Relaxed structures from a DFT study of an O vacancy near the interface of amorphous SiO2 on amorphous InGaZnO4 (model 2)

They can include metastable forms and reference structures, such as a clean host or a free molecule. Learned potentials proposed many of the starting structures, and made any amorphous part.

A reaction's end (Ga20H2In20O149Si35Zn20, charge +2), relaxed in r2SCAN:
246
Lattice="11 0 0 0 11 0 0 0 26.7144" pbc="T T T"
In 10.978 9.034 0.036
In 8.403 5.795 0.078
Zn 9.018 1.165 0.218
O 6.984 1.465 0.175
O 3.522 9.046 0.158
O 7.243 3.963 0.548
Zn 10.734 3.517 0.594
O 6.711 6.908 0.747
Zn 5.861 0.159 0.909
O 6.767 9.477 0.904
O 9.722 10.545 0.984
Ga 2.534 10.508 1.078
Zn 2.652 7.558 1.224
O 9.724 7.806 1.277
Zn 2.368 2.55 1.681
O 3.937 6.232 1.694
O 4.21 0.07 1.777
O 9.567 2.42 1.826
O 1.432 9.174 1.812
O 1.032 4.084 2.003
O 1.599 0.852 2.128
O 9.079 5.332 2.098
In 8.477 9.225 2.235
Zn 10.708 6.559 2.32
Zn 10.554 0.71 2.418
In 7.887 3.446 2.568
In 5.707 6.66 2.573
O 3.473 3.291 3.025
O 1.466 6.829 2.972
In 2.809 5.228 3.165
O 6.602 2.027 3.393
Ga 4.545 10.271 3.432
O 7.446 7.652 3.453
O 8.941 10.797 3.544
O 6.744 5.077 3.644
Ga 1.62 8.594 3.624
In 0.03 3.579 3.74
O 3.526 8.759 3.714
Ga 8.481 6.002 3.813
O 6.337 10.194 3.77
Zn 4.808 2.388 4.018
Zn 1.908 0.792 4.154
O 0.195 1.639 4.303
Ga 7.37 0.654 4.383
O 9.141 4.066 4.404
O 4.415 6.242 4.423
O 10.035 6.772 4.425
O 3.813 0.624 4.479
O 0.909 10.006 4.626
Zn 10.106 0.112 5.142
O 1.513 4.625 5.098
Zn 6.862 8.686 5.095
Ga 5.727 5.153 5.311
Ga 3.705 7.698 5.448
O 4.581 3.638 5.643
O 1.789 7.789 5.567
O 8.602 1.303 5.652
In 0.26 6.34 6.048
O 5.002 9.002 5.979
Ga 2.759 3.643 6.145
O 6.638 6.733 6.138
O 6.122 0.956 6.239
O 8.238 9.558 6.156
In 8.982 3.207 6.369
O 7.043 4.234 6.413
In 4.255 0.047 6.477
O 2.458 1.817 6.474
Ga 1.078 9.475 6.471
O 10.983 10.968 6.946
Zn 6.059 2.706 7.141
O 9.552 5.3 7.089
O 3.957 6.667 7.054
Zn 7.8 0.341 7.261
Ga 7.75 5.801 7.3
O 2.66 9.89 7.317
Ga 0.881 1.47 7.446
O 10.796 2.948 7.436
Zn 5.55 7.753 7.474
O 10.842 8.323 7.458
Ga 9.027 8.827 7.603
O 2.763 4.13 7.928
O 7.954 2.22 8.156
O 1.034 6.111 8.178
Ga 2.939 5.958 8.38
O 8.193 7.369 8.396
Zn 10.905 4.553 8.466
O 4.431 0.578 8.576
Zn 3.341 2.4 8.692
O 8.334 10.097 8.829
O 5.298 3.088 8.942
O 7.263 5.154 9.071
O 5.393 8.653 9.093
O 1.644 1.529 9.154
Ga 0.63 7.806 9.221
In 3.546 9.669 9.192
O 2.553 7.697 9.588
Ga 8.656 2.665 9.771
Ga 5.679 4.679 9.786
Ga 8.741 6.143 9.828
O 4.145 5.693 9.858
O 0.459 9.556 10.047
In 5.613 1.302 10.132
O 9.579 4.354 10.13
Zn 9.78 10.541 10.069
O 9.973 1.469 10.23
O 10.306 7.071 10.266
In 7.036 8.866 10.3
Ga 0.655 2.081 10.567
O 3.803 2.38 10.951
H 0.876 3.643 11.034
O 7.387 2.147 11.069
O 3.438 10.543 11.072
O 7.83 6.984 11.212
Ga 3.668 7.068 11.17
O 6.089 10.594 11.229
H 3.267 1.698 11.404
O 8.682 9.651 11.571
O 5.684 4.523 11.731
In 1.527 10.067 11.739
Ga 3.834 3.976 11.934
Zn 10.556 4.633 11.917
O 5.298 7.834 11.902
O 1.119 1.157 12.076
O 3.098 5.647 12.317
In 9.64 7.889 12.276
O 2.687 8.234 12.315
In 7.502 0.254 12.556
Zn 7.046 3.317 12.654
O 10.816 6.256 12.829
In 6.649 6.385 12.834
In 4.366 9.634 12.77
Zn 1.435 7.09 13.253
O 0.321 9.038 13.343
O 8.142 4.717 13.411
O 6.128 1.892 13.479
O 3.017 3.335 13.45
O 10.425 3.486 13.611
O 8.987 0.763 13.771
In 1.107 2.151 13.844
O 2.469 10.49 13.79
O 8.173 7.532 13.856
O 5.704 10.519 14.099
Si 9.222 4.127 14.548
In 3.356 5.114 14.455
O 5.278 6.188 14.451
Si 1.159 9.885 14.5
Si 5.627 1.024 14.763
O 0.188 0.131 14.925
Si 9.54 0.037 15.08
O 2.091 6.566 15.161
O 8.956 9.547 15.247
O 4.161 1.459 15.298
O 8.315 3.069 15.373
Si 8.184 8.141 15.363
O 4.034 8.23 15.596
O 1.72 2.662 15.658
O 9.838 5.093 15.707
Si 5.317 7.24 15.733
O 6.611 8.169 15.787
O 1.466 9.001 15.806
O 6.641 1.188 16.023
Si 2.53 7.834 16.119
Si 3.211 2.429 16.165
O 3.959 3.975 16.212
O 9.226 0.841 16.433
Si 8.024 1.912 16.471
O 8.911 7.314 16.522
O 5.113 6.243 16.989
Si 9.415 5.887 17.078
Si 4.69 4.766 17.496
O 3.111 1.931 17.67
O 2.603 7.577 17.683
O 5.947 3.907 17.927
O 8.239 5.115 17.875
O 8.033 2.481 17.973
O 10.582 6.181 18.153
O 0.717 0.794 18.418
Si 7.449 3.872 18.54
O 3.623 4.861 18.669
Si 1.981 1.779 18.814
O 1.378 3.207 19.26
Si 2.59 7.944 19.27
O 9.846 9.782 19.259
O 3.012 9.473 19.535
Si 10.83 0.057 19.58
Si 10.854 6.564 19.723
O 1.123 7.555 19.79
O 2.866 1.106 19.99
O 7.435 3.901 20.146
O 3.642 7.041 20.077
Si 3.791 5.447 20.188
O 9.899 1.143 20.363
O 9.668 7.431 20.422
O 0.123 5.167 20.513
Si 9.263 8.994 20.605
O 0.943 10.519 20.641
Si 2.541 10.636 20.573
Si 1.243 3.998 20.671
O 5.267 5.202 20.708
O 7.671 9.051 20.961
O 2.649 4.722 21.056
Si 6.514 4.448 21.376
Si 9.364 0.594 21.804
O 0.953 2.867 21.787
O 9.796 9.981 21.838
O 7.742 0.543 21.895
O 3.155 10.552 22.034
Si 7.206 10.017 22.214
O 5.902 3.236 22.25
O 7.323 5.499 22.262
O 5.613 9.886 22.303
O 10.013 1.515 22.958
Si 4.393 10.633 23.044
Si 0.436 2.265 23.185
O 4.903 1.111 23.43
O 9.598 4.986 23.407
O 8.817 7.413 23.371
Si 8.249 5.894 23.524
Si 5.33 2.645 23.622
O 7.801 9.731 23.707
O 1.368 1.22 24.027
O 3.97 3.384 24.181
O 0.456 3.479 24.24
O 0.921 6.012 24.281
Si 8.851 8.685 24.373
O 3.89 9.932 24.401
Si 10.762 4.897 24.497
O 6.476 2.849 24.766
O 3.19 7.361 24.809
O 10.284 9.209 24.828
O 7.542 5.654 24.929
Si 2.037 6.377 25.392
Si 3.989 8.659 25.374
O 5.566 8.301 25.452
Si 1.201 1.268 25.649
Si 3.465 3.535 25.706
O 8.154 8.199 25.793
O 2.74 4.963 25.916
O 10.226 4.915 26.054
O 10.787 1.831 26.215
O 2.385 2.362 26.251
O 1.522 10.803 26.253
Si 6.367 2.926 26.381
Si 6.726 8.246 26.538
O 1.282 7.147 26.605
O 4.757 3.191 26.678

A reaction's end (Ga20H2In20O149Si35Zn20, charge +2), relaxed in r2SCAN:
246
Lattice="11 0 0 0 11 0 0 0 26.7144" pbc="T T T"
In 10.982 9.044 0.028
In 8.408 5.811 0.073
Zn 9.021 1.175 0.216
O 6.988 1.477 0.17
O 3.524 9.051 0.156
O 7.247 3.976 0.539
Zn 10.735 3.529 0.585
O 6.713 6.918 0.741
Zn 5.864 0.171 0.901
O 6.768 9.488 0.888
O 9.728 10.555 0.973
Ga 2.536 10.521 1.079
Zn 2.652 7.567 1.217
O 9.723 7.812 1.262
Zn 2.368 2.561 1.677
O 3.94 6.241 1.683
O 4.214 0.078 1.766
O 9.57 2.431 1.818
O 1.427 9.186 1.799
O 1.033 4.099 1.991
O 1.606 0.864 2.137
O 9.083 5.344 2.09
In 8.476 9.232 2.218
Zn 10.711 6.567 2.307
Zn 10.563 0.719 2.412
In 7.891 3.458 2.557
In 5.708 6.669 2.566
O 3.47 3.304 3.02
O 1.467 6.845 2.958
In 2.812 5.245 3.156
O 6.605 2.038 3.375
O 7.447 7.661 3.444
Ga 4.551 10.276 3.422
O 8.936 10.805 3.519
O 6.749 5.087 3.635
Ga 1.613 8.612 3.61
In 0.035 3.59 3.727
O 3.521 8.771 3.701
O 6.345 10.201 3.746
Ga 8.486 6.016 3.805
Zn 4.813 2.399 4.004
Zn 1.921 0.837 4.178
O 0.176 1.651 4.295
Ga 7.368 0.664 4.365
O 9.147 4.088 4.393
O 4.422 6.262 4.414
O 10.036 6.789 4.421
O 3.842 0.63 4.464
O 0.906 10.025 4.606
Zn 10.087 0.093 5.114
O 1.519 4.655 5.078
Zn 6.86 8.702 5.078
Ga 5.736 5.161 5.301
Ga 3.702 7.726 5.428
O 8.6 1.305 5.63
O 4.593 3.657 5.617
O 1.777 7.806 5.553
In 0.268 6.34 6.033
O 5.008 9.023 5.963
Ga 2.78 3.667 6.109
O 6.642 6.73 6.142
O 8.255 9.558 6.131
O 6.136 0.96 6.234
O 2.425 1.841 6.297
In 8.986 3.214 6.341
O 7.049 4.236 6.407
Ga 1.066 9.486 6.447
In 4.258 0.086 6.479
O 10.973 10.984 6.917
O 3.942 6.709 7.036
O 9.56 5.323 7.106
Zn 6.104 2.689 7.167
Zn 7.808 0.349 7.256
Ga 0.88 1.516 7.27
Ga 7.747 5.784 7.308
O 2.653 9.907 7.28
O 10.822 2.997 7.356
Zn 5.555 7.766 7.45
O 10.833 8.348 7.467
Ga 8.999 8.804 7.584
O 2.777 4.154 7.893
O 8.028 2.237 8.116
O 1.043 6.127 8.172
Zn 10.914 4.556 8.449
Ga 2.956 5.981 8.366
O 8.17 7.356 8.395
O 4.395 0.613 8.579
Zn 3.37 2.546 8.821
O 8.273 10.057 8.811
O 5.387 3.093 8.93
O 1.646 1.584 8.986
O 7.335 5.101 9.103
O 5.375 8.657 9.072
In 3.544 9.686 9.147
Ga 0.633 7.828 9.2
O 2.537 7.718 9.605
Ga 8.605 2.661 9.777
Ga 5.708 4.668 9.806
O 4.211 5.755 9.815
Ga 8.768 6.156 9.816
O 0.467 9.63 10.046
Zn 9.688 10.421 10.064
O 9.87 1.371 10.205
O 9.641 4.294 10.207
In 5.364 1.335 10.306
O 10.301 7.128 10.257
In 6.974 8.856 10.321
Ga 0.629 1.539 10.397
H 1.57 4.108 10.351
O 3.694 2.536 10.83
H 1.392 4.637 10.855
O 3.429 10.502 11.046
O 7.348 2.142 11.082
O 7.851 6.962 11.22
Ga 3.688 7.072 11.158
O 6.048 10.604 11.271
O 8.629 9.629 11.588
O 5.729 4.572 11.767
In 1.562 9.973 11.775
Ga 3.819 3.94 11.911
O 5.323 7.862 11.866
O 0.991 1.09 12.066
Zn 10.116 4.667 12.105
O 3.153 5.648 12.317
In 9.619 7.897 12.306
O 2.725 8.208 12.362
In 7.507 0.303 12.523
Zn 7.04 3.322 12.668
In 4.4 9.665 12.747
O 10.8 6.268 12.825
In 6.616 6.39 12.804
Zn 1.44 7.048 13.262
O 8.297 4.639 13.379
O 0.327 9.009 13.357
O 6.12 1.899 13.502
O 3.026 3.349 13.472
O 10.5 3.424 13.67
O 8.954 0.749 13.797
In 1.223 2.122 13.802
O 2.434 10.526 13.785
O 8.144 7.482 13.866
O 5.69 10.515 14.124
In 3.397 5.122 14.449
O 5.308 6.195 14.463
Si 1.145 9.884 14.514
Si 9.291 4.037 14.614
Si 5.618 1.017 14.779
O 0.163 0.108 14.941
Si 9.522 0.009 15.09
O 2.107 6.557 15.163
O 8.97 9.501 15.227
O 4.152 1.451 15.31
O 8.313 3.032 15.407
Si 8.186 8.105 15.369
O 4.048 8.223 15.614
O 1.714 2.599 15.666
O 9.886 5.025 15.758
Si 5.332 7.238 15.755
O 6.626 8.165 15.826
O 1.485 8.998 15.808
O 6.616 1.177 16.051
Si 2.541 7.825 16.123
Si 3.207 2.421 16.18
O 3.954 3.971 16.218
O 9.192 0.781 16.459
Si 8.008 1.87 16.505
O 8.929 7.261 16.503
O 5.12 6.229 16.997
Si 9.434 5.852 17.1
Si 4.69 4.753 17.504
O 3.122 1.946 17.694
O 2.598 7.568 17.689
O 5.949 3.893 17.929
O 8.25 5.086 17.887
O 8.027 2.451 18.001
O 10.587 6.175 18.177
O 0.72 0.801 18.425
Si 7.447 3.851 18.553
O 3.626 4.856 18.677
Si 1.982 1.787 18.826
O 1.377 3.216 19.269
Si 2.591 7.946 19.273
O 9.846 9.787 19.262
O 3.01 9.477 19.532
Si 10.831 0.061 19.583
Si 10.858 6.568 19.744
O 1.127 7.559 19.803
O 2.862 1.11 20.004
O 3.645 7.045 20.078
O 7.434 3.891 20.156
Si 3.795 5.451 20.192
O 9.901 1.149 20.366
O 9.669 7.437 20.434
O 0.128 5.173 20.537
Si 9.263 9.001 20.61
O 0.941 10.517 20.643
Si 2.538 10.636 20.577
Si 1.248 4.004 20.683
O 5.275 5.213 20.704
O 7.67 9.059 20.961
O 2.656 4.727 21.064
Si 6.514 4.454 21.38
Si 9.364 0.601 21.807
O 0.96 2.867 21.792
O 9.794 9.989 21.842
O 7.742 0.552 21.894
O 3.152 10.541 22.038
O 5.894 3.246 22.25
Si 7.205 10.026 22.214
O 7.327 5.506 22.259
O 5.612 9.895 22.302
O 10.012 1.523 22.96
Si 4.391 10.639 23.044
Si 0.437 2.27 23.189
O 4.896 1.12 23.423
O 9.602 4.995 23.401
O 8.817 7.423 23.364
Si 8.252 5.903 23.52
Si 5.324 2.652 23.621
O 7.8 9.74 23.705
O 1.371 1.226 24.028
O 3.966 3.392 24.18
O 0.457 3.488 24.239
O 0.924 6.021 24.272
Si 8.852 8.693 24.368
O 3.894 9.945 24.406
Si 10.764 4.907 24.491
O 6.473 2.857 24.761
O 3.189 7.372 24.8
O 10.286 9.218 24.82
O 7.545 5.662 24.925
Si 2.037 6.388 25.385
O 5.565 8.302 25.442
Si 3.99 8.666 25.372
Si 1.205 1.278 25.649
Si 3.466 3.547 25.706
O 8.154 8.205 25.785
O 2.741 4.975 25.912
O 10.23 4.929 26.048
O 10.79 1.841 26.21
O 2.387 2.374 26.25
O 1.527 10.815 26.253
Si 6.37 2.937 26.376
Si 6.726 8.254 26.528
O 1.282 7.156 26.596
O 4.76 3.204 26.675

A reaction's end (Ga20H2In20O149Si35Zn20, charge +2), relaxed in r2SCAN:
246
Lattice="11 0 0 0 11 0 0 0 26.7144" pbc="T T T"
In 10.986 9.023 0.02
In 8.426 5.819 0.095
O 3.538 9.016 0.141
Zn 9.029 1.165 0.218
O 7.001 1.481 0.171
Zn 10.754 3.515 0.587
O 7.249 3.979 0.56
O 6.705 6.912 0.734
Zn 5.88 0.17 0.889
O 6.771 9.482 0.879
O 9.732 10.535 0.968
Ga 2.554 10.483 1.056
Zn 2.668 7.527 1.2
O 9.721 7.792 1.256
O 4.229 0.047 1.748
Zn 2.382 2.522 1.693
O 3.944 6.197 1.683
O 9.595 2.417 1.83
O 1.45 9.148 1.785
O 1.056 4.06 1.998
O 1.621 0.819 2.114
O 9.101 5.329 2.102
In 8.474 9.224 2.215
Zn 10.71 6.567 2.323
Zn 10.579 0.689 2.405
In 7.914 3.444 2.568
In 5.715 6.635 2.561
O 1.475 6.808 2.957
O 3.456 3.256 3.074
In 2.813 5.207 3.155
O 6.629 2.016 3.369
O 7.456 7.64 3.422
Ga 4.585 10.24 3.398
O 8.956 10.794 3.522
O 6.768 5.063 3.635
Ga 1.658 8.569 3.589
In 0.045 3.54 3.728
O 3.565 8.724 3.681
O 6.378 10.187 3.733
Ga 8.495 6 3.813
Zn 4.846 2.365 4.002
Zn 1.95 0.765 4.135
O 0.223 1.598 4.283
O 3.865 0.591 4.44
Ga 7.392 0.657 4.383
O 9.175 4.072 4.407
O 4.441 6.215 4.41
O 10.034 6.801 4.423
O 0.95 9.968 4.588
Zn 10.108 0.074 5.109
O 1.527 4.603 5.091
Zn 6.897 8.682 5.056
Ga 5.767 5.141 5.311
Ga 3.749 7.685 5.423
O 8.642 1.319 5.638
O 4.626 3.622 5.636
O 1.827 7.742 5.557
O 5.038 8.998 5.947
In 0.238 6.329 6.048
Ga 2.811 3.592 6.053
O 6.708 6.722 6.099
O 8.272 9.565 6.112
O 6.166 0.949 6.199
O 2.501 1.774 6.347
In 9.05 3.221 6.389
O 7.075 4.223 6.411
Ga 1.107 9.402 6.419
In 4.292 0.059 6.454
O 10.979 10.87 6.891
O 4.063 6.651 7.027
O 9.62 5.265 7.115
Zn 7.829 0.351 7.238
Zn 6.126 2.674 7.175
Ga 0.953 1.337 7.31
O 10.911 2.855 7.32
Ga 7.821 5.778 7.265
O 2.677 9.885 7.257
Zn 5.649 7.774 7.435
O 10.858 8.273 7.447
Ga 9.057 8.837 7.557
O 2.722 4.119 7.873
O 8.018 2.239 8.124
O 1.151 6.141 8.149
Zn 0.692 4.281 8.223
O 8.189 7.392 8.34
Ga 3.045 6.02 8.364
O 4.46 0.592 8.553
Zn 3.355 2.437 8.752
O 8.349 10.098 8.789
O 5.384 3.075 8.934
O 1.693 1.343 9.013
O 5.406 8.681 9.046
O 7.335 5.149 9.075
In 3.556 9.7 9.132
Ga 0.635 7.771 9.217
O 2.584 7.728 9.59
Ga 8.505 2.527 9.829
Ga 5.725 4.655 9.788
O 4.197 5.711 9.843
Ga 8.716 6.231 9.794
Zn 9.795 10.542 10.025
O 9.955 1.466 10.128
H 0.768 3.699 10.125
O 0.435 9.503 10.067
H 10.256 4.209 10.215
Ga 0.69 2.054 10.341
O 10.328 6.984 10.253
In 7.02 8.95 10.265
In 5.248 1.316 10.378
O 9.347 4.277 10.568
O 3.616 2.607 10.776
O 3.462 10.599 11.013
O 7.273 2.1 11.141
Ga 3.643 7.128 11.155
O 7.828 7.062 11.193
O 6.037 10.594 11.295
O 8.661 9.719 11.538
In 1.53 10.201 11.69
Ga 3.758 4.044 11.823
O 5.733 4.601 11.759
O 5.269 7.88 11.845
O 0.959 1.26 11.947
O 3.067 5.724 12.291
In 9.629 7.995 12.272
O 2.695 8.349 12.336
Zn 10.038 4.773 12.446
In 7.482 0.3 12.561
Zn 6.985 3.343 12.731
In 4.383 9.688 12.713
In 6.568 6.454 12.766
O 10.786 6.406 12.909
Zn 1.459 7.158 13.245
O 0.298 9.16 13.269
O 3.073 3.386 13.41
O 6.119 1.887 13.557
O 8.271 4.566 13.555
O 2.316 10.76 13.743
In 1.304 2.084 13.765
O 10.477 3.341 13.773
O 8.126 7.49 13.817
O 8.85 0.661 13.93
O 5.619 10.508 14.137
In 3.367 5.126 14.437
O 5.277 6.211 14.439
Si 1.091 9.981 14.466
Si 5.572 1 14.811
Si 9.277 3.9 14.755
O 0.099 0.13 15.036
O 2.108 6.587 15.138
Si 9.476 10.927 15.195
O 4.108 1.469 15.309
O 9.059 9.371 15.291
Si 8.181 8.027 15.356
O 1.728 2.703 15.613
O 8.305 2.913 15.557
O 4.05 8.252 15.6
Si 5.322 7.253 15.731
O 1.512 9.039 15.694
O 6.619 8.177 15.784
O 9.926 4.895 15.86
O 6.529 1.109 16.117
Si 2.536 7.866 16.083
Si 3.192 2.467 16.177
O 3.974 3.994 16.212
O 8.814 7.088 16.478
O 9.078 0.618 16.591
Si 7.93 1.744 16.62
O 5.122 6.254 16.985
Si 9.438 5.767 17.152
Si 4.707 4.777 17.497
O 3.08 1.982 17.683
O 2.552 7.635 17.655
O 5.968 3.923 17.928
O 8.336 4.958 18.003
O 7.921 2.326 18.115
O 10.584 6.225 18.186
O 0.694 0.837 18.428
Si 7.431 3.778 18.617
O 3.641 4.866 18.671
Si 1.957 1.821 18.828
Si 2.583 7.979 19.248
O 1.357 3.249 19.279
O 9.839 9.808 19.27
O 3.001 9.509 19.521
Si 10.816 0.088 19.588
Si 10.858 6.597 19.756
O 1.135 7.577 19.813
O 2.849 1.142 19.995
O 3.658 7.074 20.022
O 7.38 3.837 20.215
Si 3.793 5.482 20.178
O 9.888 1.17 20.378
O 0.111 5.199 20.549
O 9.673 7.464 20.452
Si 9.261 9.024 20.619
O 0.935 10.546 20.642
Si 2.533 10.666 20.568
Si 1.239 4.037 20.692
O 5.26 5.241 20.73
O 7.668 9.081 20.966
O 2.643 4.776 21.052
Si 6.471 4.446 21.416
Si 9.36 0.619 21.821
O 0.967 2.899 21.807
O 7.739 0.567 21.921
O 9.794 10.008 21.852
O 3.156 10.575 22.024
Si 7.203 10.038 22.225
O 5.827 3.242 22.271
O 7.303 5.48 22.297
O 5.61 9.904 22.307
O 10.02 1.536 22.97
Si 4.383 10.634 23.048
Si 0.447 2.278 23.196
O 9.597 4.983 23.416
O 8.804 7.41 23.366
O 4.891 1.102 23.479
Si 8.246 5.889 23.539
Si 5.3 2.642 23.651
O 7.801 9.735 23.712
O 1.381 1.227 24.028
O 3.942 3.377 24.207
O 0.461 3.481 24.262
O 0.925 6.008 24.268
Si 8.852 8.682 24.366
O 3.866 9.902 24.382
Si 10.763 4.899 24.502
O 6.46 2.87 24.776
O 3.209 7.326 24.798
O 10.291 9.199 24.812
O 7.555 5.655 24.953
Si 2.038 6.365 25.382
O 5.579 8.299 25.421
Si 3.997 8.634 25.355
Si 1.21 1.258 25.651
Si 3.457 3.531 25.735
O 8.162 8.2 25.789
O 2.721 4.954 25.937
O 10.239 4.923 26.062
O 10.796 1.821 26.216
O 1.531 10.787 26.239
O 2.39 2.346 26.271
Si 6.372 2.944 26.393
Si 6.727 8.246 26.521
O 1.286 7.147 26.586
O 4.758 3.198 26.7

A reaction's end (Ga20H2In20O149Si35Zn20, charge +2), relaxed in r2SCAN:
246
Lattice="11 0 0 0 11 0 0 0 26.7144" pbc="T T T"
In 8.359 5.812 0.059
In 10.943 9.085 0.075
Zn 9.004 1.209 0.223
O 6.957 1.499 0.183
O 3.497 9.088 0.17
O 7.208 3.993 0.545
Zn 10.731 3.559 0.56
O 6.673 6.927 0.748
Zn 5.838 0.177 0.891
O 6.753 9.505 0.904
O 9.693 10.606 1.03
Ga 2.501 10.553 1.103
Zn 2.63 7.59 1.226
O 9.694 7.892 1.332
Zn 2.386 2.551 1.678
O 3.915 6.256 1.681
O 4.191 0.115 1.766
O 9.563 2.472 1.799
O 1.409 9.207 1.822
O 1.058 4.106 1.951
O 9.054 5.383 2.067
O 1.592 0.886 2.185
Zn 10.677 6.613 2.325
In 8.428 9.289 2.279
Zn 10.536 0.754 2.45
In 7.874 3.46 2.549
In 5.68 6.658 2.577
O 3.478 3.316 3.019
O 1.446 6.846 2.959
In 2.796 5.247 3.151
O 6.613 2.061 3.443
Ga 4.523 10.274 3.4
O 7.407 7.658 3.462
O 6.741 5.073 3.644
Ga 1.604 8.617 3.627
O 8.888 10.841 3.609
In 0.066 3.601 3.674
O 3.514 8.758 3.703
O 6.316 10.2 3.741
Ga 8.465 6.033 3.791
Zn 4.787 2.375 4.001
Zn 1.866 0.867 4.278
O 0.086 1.667 4.284
O 9.172 4.098 4.32
O 4.407 6.212 4.412
O 10.01 6.792 4.432
O 3.814 0.617 4.472
Ga 7.319 0.671 4.463
O 0.884 10.025 4.634
O 1.496 4.622 5.109
Zn 6.817 8.688 5.075
Zn 10.083 0.101 5.176
Ga 5.724 5.096 5.304
Ga 3.678 7.657 5.437
O 1.772 7.782 5.532
O 4.57 3.609 5.665
O 8.601 1.292 5.785
In 0.259 6.33 6.037
O 5.009 8.92 5.97
O 6.149 0.888 6.153
In 9.078 3.231 6.218
Ga 2.737 3.615 6.189
O 6.61 6.592 6.176
O 8.21 9.492 6.152
O 2.266 1.814 6.264
O 7.115 4.089 6.399
In 4.282 10.971 6.429
Ga 1.052 9.454 6.464
O 3.895 6.598 7.032
O 10.97 10.934 6.98
Zn 6.005 2.64 7.076
O 9.561 5.248 7.074
Zn 7.795 0.237 7.296
Ga 7.726 5.666 7.339
O 2.661 9.843 7.254
O 10.832 8.256 7.423
Ga 0.869 1.455 7.454
Zn 5.518 7.63 7.464
O 10.645 2.842 7.57
Ga 9.008 8.693 7.561
O 2.68 4.048 7.984
O 1.038 6.071 8.17
Ga 2.947 5.883 8.409
O 8.173 7.256 8.396
O 4.481 0.518 8.464
Zn 10.929 4.507 8.463
O 7.565 1.805 8.57
O 5.245 3.164 8.794
O 8.364 9.942 8.814
Zn 3.411 2.42 9.02
O 1.712 1.499 9.12
O 7.26 5.025 9.107
O 5.387 8.572 9.054
In 3.567 9.646 9.111
Ga 0.636 7.733 9.209
O 2.554 7.66 9.594
Ga 8.684 2.544 9.837
Ga 8.743 6.013 9.834
In 5.871 1.242 9.873
Ga 5.628 4.602 9.861
O 4.172 5.722 9.883
O 0.501 9.461 10.026
Zn 9.851 10.443 9.96
O 10.042 1.363 10.068
O 9.577 4.237 10.172
O 10.313 6.957 10.231
In 7.077 8.726 10.215
Ga 0.691 2.018 10.527
O 4.25 2.106 10.923
H 0.905 3.577 11.005
O 3.427 10.466 10.969
Ga 3.687 7.126 11.131
O 6.185 10.498 11.104
O 7.859 6.899 11.201
O 7.56 2.022 11.303
O 8.783 9.545 11.514
In 1.563 10.045 11.719
O 5.842 4.462 11.795
H 2.649 4.964 11.931
O 5.356 7.801 11.851
O 0.892 1.044 12.037
Zn 10.597 4.555 11.968
In 9.675 7.785 12.241
O 2.907 5.801 12.342
In 7.661 0.097 12.405
Ga 4.583 3.047 12.369
O 2.81 8.316 12.397
In 4.528 9.713 12.555
Zn 7.395 3.27 12.732
O 10.894 6.218 12.813
In 6.652 6.304 12.804
O 3.038 3.376 13.276
Zn 1.465 7.162 13.283
O 0.344 9.014 13.322
O 8.332 4.708 13.505
O 5.828 2.462 13.662
O 10.572 3.422 13.655
In 1.262 1.965 13.791
O 8.171 7.466 13.806
O 2.325 10.713 13.805
O 5.755 10.857 13.848
O 8.77 0.782 13.894
In 3.345 5.076 14.392
O 5.226 6.193 14.397
Si 1.095 9.925 14.488
Si 9.419 4.099 14.621
Si 5.577 1.227 14.735
O 0.061 0.109 14.943
Si 9.431 10.993 15.122
O 2.13 6.557 15.161
O 8.953 9.464 15.197
O 4.089 1.44 15.33
Si 8.161 8.073 15.309
O 1.754 2.776 15.548
O 8.514 3.053 15.469
O 4.027 8.271 15.589
Si 5.286 7.255 15.671
O 6.578 8.192 15.671
O 10.012 5.093 15.769
O 1.467 9.014 15.758
O 6.604 1.355 15.965
Si 2.529 7.852 16.098
Si 3.183 2.477 16.176
O 3.99 3.985 16.194
O 9.091 0.703 16.519
Si 8.033 1.914 16.509
O 8.815 7.225 16.491
O 5.126 6.273 16.945
Si 9.466 5.88 17.097
Si 4.715 4.801 17.47
O 3.027 1.98 17.668
O 2.573 7.625 17.672
O 5.986 3.97 17.911
O 8.348 5.049 17.91
O 7.995 2.442 18.023
O 10.592 6.299 18.172
O 0.656 0.846 18.428
Si 7.469 3.867 18.563
O 3.64 4.887 18.638
Si 1.919 1.828 18.829
O 1.329 3.262 19.264
Si 2.587 7.992 19.256
O 9.8 9.826 19.285
O 3.005 9.524 19.526
Si 10.787 0.097 19.596
Si 10.856 6.637 19.751
O 1.135 7.613 19.824
O 2.818 1.154 19.993
O 3.655 7.081 20.033
O 7.423 3.907 20.165
Si 3.792 5.487 20.154
O 9.87 1.187 20.39
O 0.108 5.228 20.526
O 9.669 7.487 20.466
Si 9.242 9.041 20.642
O 0.916 10.546 20.632
Si 2.513 10.675 20.569
Si 1.225 4.057 20.676
O 5.262 5.238 20.689
O 2.642 4.774 21.024
O 7.651 9.091 21.001
Si 6.498 4.485 21.377
Si 9.342 0.642 21.835
O 0.944 2.925 21.794
O 7.721 0.584 21.939
O 9.779 10.032 21.87
O 3.131 10.582 22.028
O 7.313 5.548 22.244
O 5.874 3.288 22.26
O 5.589 9.927 22.33
Si 7.182 10.057 22.252
O 9.998 1.575 22.974
Si 4.358 10.674 23.05
Si 0.427 2.318 23.192
O 4.855 1.16 23.421
O 9.584 5.021 23.394
O 8.809 7.448 23.386
Si 8.233 5.928 23.513
Si 5.294 2.688 23.623
O 7.774 9.759 23.743
O 1.356 1.263 24.026
O 3.94 3.434 24.183
O 0.456 3.534 24.244
O 0.897 6.07 24.276
Si 8.83 8.712 24.399
O 3.856 9.978 24.412
Si 10.745 4.947 24.487
O 6.441 2.871 24.769
O 3.167 7.406 24.82
O 7.511 5.669 24.907
O 10.252 9.256 24.865
Si 2.007 6.426 25.397
Si 3.964 8.705 25.386
O 5.544 8.351 25.459
Si 1.18 1.304 25.648
Si 3.433 3.58 25.708
O 8.133 8.194 25.808
O 2.704 5.006 25.916
O 10.2 4.964 26.041
O 10.76 1.869 26.191
O 2.361 2.398 26.25
O 1.493 10.848 26.274
Si 6.332 2.953 26.382
Si 6.702 8.27 26.548
O 1.25 7.191 26.61
O 4.724 3.23 26.679
